Relaxed surfaces of Si7O4N2 (P21)

Miller indices refer to the conventional cell with roughly a = 5.5 Å, b = 4.9 Å, c = 13.9 Å, beta = 90.3°. A slab's termination, or an adsorbate's site, needn't be the most stable one. Unless it was free, the lattice is the bulk crystal's, which may come from another functional.

A (001) slab (4 N, 8 O and 14 Si atoms), relaxed in r2SCAN with the first 10 atoms held:
26
Lattice="4.9765 0 0 0 5.5076 0 0 0 25.4773" pbc="T T F"
N 3.037 3.364 10.647
N 0.546 4.703 10.595
Si 1.355 3.246 11.049
Si 3.862 4.822 11.079
O 1.148 3.11 12.657
O 3.786 4.955 12.697
O 3.092 1.737 13.722
Si 4.016 0.415 13.973
O 0.593 0.915 14.031
Si 1.556 2.237 13.953
Si 1.425 5.276 6.566
O 2.998 4.519 6.75
O 0.591 3.702 6.837
Si 4.075 3.519 7.234
O 1.233 0.287 8.178
O 3.695 2.349 8.235
Si 1.368 0.471 9.756
Si 3.858 2.067 9.861
N 3.047 0.599 10.242
N 0.56 1.941 10.242
Si 1.749 3.28 16.025
Si 3.361 4.997 16.027
Si 2.536 1.364 17.214
Si 0.118 4.241 17.443
Si 4.612 2.022 18.088
Si 1.086 0.43 18.865

A (100) slab (16 N, 32 O and 56 Si atoms), relaxed in r2SCAN with the first 42 atoms held:
104
Lattice="9.9529 0 0 0 13.7555 0 0 0 24.7341" pbc="T T F"
Si 3.862 6.253 10.384
Si 8.838 6.253 10.384
Si 3.359 1.3 10.504
Si 8.335 1.3 10.504
O 3.786 4.634 10.494
O 8.762 4.634 10.494
Si 1.528 10.412 10.517
Si 6.504 10.412 10.517
Si 4.016 3.343 11.443
Si 8.993 3.343 11.443
O 1.298 9.122 11.466
O 6.274 9.122 11.466
Si 0.871 12.456 11.456
Si 5.847 12.456 11.456
Si 1.374 7.502 11.577
Si 6.35 7.502 11.577
N 3.035 7.017 11.688
N 8.011 7.017 11.688
O 0.593 3.278 11.942
O 5.57 3.278 11.942
Si 2.546 0.055 12.367
Si 7.523 0.055 12.367
O 3.092 3.576 12.768
O 8.068 3.576 12.768
N 0.549 7.05 13.029
N 5.525 7.05 13.029
Si 3.843 7.45 13.152
Si 8.82 7.45 13.152
Si 4.241 12.429 13.193
Si 9.217 12.429 13.193
Si 1.556 3.338 13.265
Si 6.533 3.338 13.265
O 3.636 9.056 13.31
O 8.613 9.056 13.31
O 1.148 4.621 14.157
O 6.124 4.621 14.157
Si 4.045 10.339 14.202
Si 9.021 10.339 14.202
Si 1.753 1.248 14.274
Si 6.729 1.248 14.274
Si 1.355 6.227 14.315
Si 6.332 6.227 14.315
O 6.154 3.167 6.238
N 0.561 6.945 7.475
Si 5.667 3.508 7.649
N 5.567 7.399 7.556
O 8.717 9.125 7.682
Si 8.711 12.536 7.742
Si 6.544 13.459 7.718
O 3.968 3.51 7.827
O 3.556 9.333 7.754
Si 9.111 7.59 7.928
Si 4.171 12.905 7.868
Si 4.082 7.818 7.979
Si 2.476 3.264 8.266
O 6.136 4.839 8.464
Si 2.062 0.909 8.587
O 1.573 4.559 8.557
Si 1.405 6.258 8.72
Si 6.299 6.431 8.702
Si 8.993 10.43 8.667
Si 4.019 10.63 8.679
Si 6.603 1.681 8.896
N 3.062 6.804 8.921
N 8.015 6.773 8.933
O 0.582 10.213 9.189
O 5.525 10.288 9.197
Si 9.937 13.648 9.495
Si 5.136 0.055 9.796
O 8.041 10.286 9.995
O 3.065 10.553 10.005
N 0.588 6.665 10.26
N 5.529 6.728 10.282
N 3.051 6.621 14.45
N 8.034 6.583 14.436
O 5.579 10.211 14.748
O 0.578 10.083 14.751
Si 4.973 13.712 14.927
Si 0.119 13.578 15.188
O 3.081 10.202 15.516
O 8.039 10.479 15.518
N 0.551 6.688 15.8
N 5.548 6.814 15.775
Si 3.401 1.473 15.882
Si 8.817 6.212 15.997
Si 3.869 6.336 16.004
Si 1.543 10.382 16.041
Si 8.16 0.995 16.078
Si 6.501 10.543 16.053
O 8.74 4.559 16.195
O 3.933 4.696 16.203
Si 4.68 3.308 16.419
Si 9.292 3.082 16.55
Si 1.604 7.59 16.797
Si 6.641 7.686 16.758
Si 6.058 12.83 16.813
O 0.804 2.832 16.938
Si 1.401 12.508 16.941
O 6.076 3.036 16.985
O 6.273 9.234 17.047
Si 3.655 13.269 17.042
O 1.194 9.117 17.062
N 3.063 7.087 17.235
N 8.058 7.076 17.2
